Relaxed surfaces of CsMn4AsS3 (Cmcm)

Miller indices refer to the conventional cell with roughly a = 5.8 Å, b = 14.5 Å, c = 11.7 Å. A slab's termination, or an adsorbate's site, needn't be the most stable one. Unless it was free, the lattice is the bulk crystal's, which may come from another functional.

A (010) slab (8 As, 8 Cs, 32 Mn and 24 S atoms), relaxed in r2SCAN:
72
Lattice="11.4879 0 0 0 11.5447 0 0 0 31.7165" pbc="T T F"
Cs 5.744 0.15 8.58
Cs 0 5.622 8.58
As 0 8.637 10.423
As 5.744 8.68 10.423
S 2.918 0.067 10.747
S 8.57 0.067 10.747
S 2.826 5.705 10.747
S 8.661 5.705 10.747
S 5.744 2.845 10.812
S 0 2.927 10.812
Mn 4.314 7.24 11.883
Mn 7.174 7.24 11.883
Mn 1.43 10.077 11.883
Mn 10.058 10.077 11.883
Mn 1.408 7.239 11.962
Mn 10.08 7.239 11.962
Mn 4.336 10.078 11.962
Mn 7.152 10.078 11.962
Mn 1.462 1.473 12.073
Mn 10.026 1.473 12.073
Mn 4.282 4.299 12.073
Mn 7.206 4.299 12.073
Mn 4.305 1.447 12.159
Mn 7.183 1.447 12.159
Mn 1.439 4.325 12.159
Mn 10.048 4.325 12.159
S 5.744 5.831 13.24
S 2.872 8.658 13.232
S 8.616 8.658 13.232
S 0 11.486 13.24
S 0 5.848 13.357
S 5.744 11.469 13.357
As 2.872 2.886 13.599
As 8.616 2.886 13.599
Cs 2.831 0 15.858
Cs 8.657 0 15.858
Cs 2.913 5.772 15.858
Cs 8.575 5.772 15.858
As 2.872 8.658 18.117
As 8.616 8.658 18.117
S 5.744 0.076 18.36
S 0 5.697 18.36
S 0 0.059 18.477
S 2.872 2.886 18.484
S 8.616 2.886 18.484
S 5.744 5.714 18.477
Mn 1.439 7.22 19.558
Mn 4.282 7.246 19.644
Mn 7.206 7.246 19.644
Mn 10.048 7.22 19.558
Mn 1.462 10.071 19.644
Mn 4.305 10.097 19.558
Mn 7.183 10.097 19.558
Mn 10.026 10.071 19.644
Mn 1.43 1.468 19.834
Mn 4.336 1.467 19.755
Mn 7.152 1.467 19.755
Mn 10.058 1.468 19.834
Mn 1.408 4.305 19.755
Mn 4.314 4.305 19.834
Mn 7.174 4.305 19.834
Mn 10.08 4.305 19.755
S 0 8.618 20.904
S 5.744 8.699 20.904
S 2.826 5.839 20.969
S 8.661 5.839 20.969
S 2.918 11.478 20.969
S 8.57 11.478 20.969
As 0 2.908 21.293
As 5.744 2.865 21.293
Cs 0 5.922 23.137
Cs 5.744 11.395 23.137

A (010) slab (4 As, 4 Cs, 16 Mn and 12 S atoms), relaxed in r2SCAN with the first 14 atoms held:
36
Lattice="5.7439 0 0 0 11.5447 0 0 0 29.432" pbc="T T F"
Cs 2.872 0 13.574
Cs 2.872 5.772 13.574
As 2.872 8.658 15.858
S 0 0.047 16.127
S 0 5.726 16.127
S 2.872 2.886 16.162
Mn 1.448 7.236 17.341
Mn 4.296 7.236 17.341
Mn 1.448 10.081 17.341
Mn 4.296 10.081 17.341
Mn 1.424 1.463 17.475
Mn 4.32 1.463 17.475
Mn 1.424 4.309 17.475
Mn 4.32 4.309 17.475
As 0 8.658 8.425
S 2.883 0.049 8.703
S 0 2.886 8.736
S 2.861 5.724 8.703
Mn 1.421 7.229 9.839
Mn 4.323 10.088 9.839
Mn 4.306 7.216 9.85
Mn 1.438 10.101 9.85
Mn 1.443 1.462 9.998
Mn 4.307 1.466 10.005
Mn 1.437 4.306 10.005
Mn 4.3 4.311 9.998
S 0.002 5.841 11.219
S 2.872 8.658 11.157
S 5.742 11.476 11.219
As 2.872 2.886 11.493
S 2.872 5.823 18.715
S 0 8.658 18.678
S 2.872 11.494 18.715
As 0 2.886 18.989
Cs 0.001 5.92 20.874
Cs 5.743 11.397 20.874
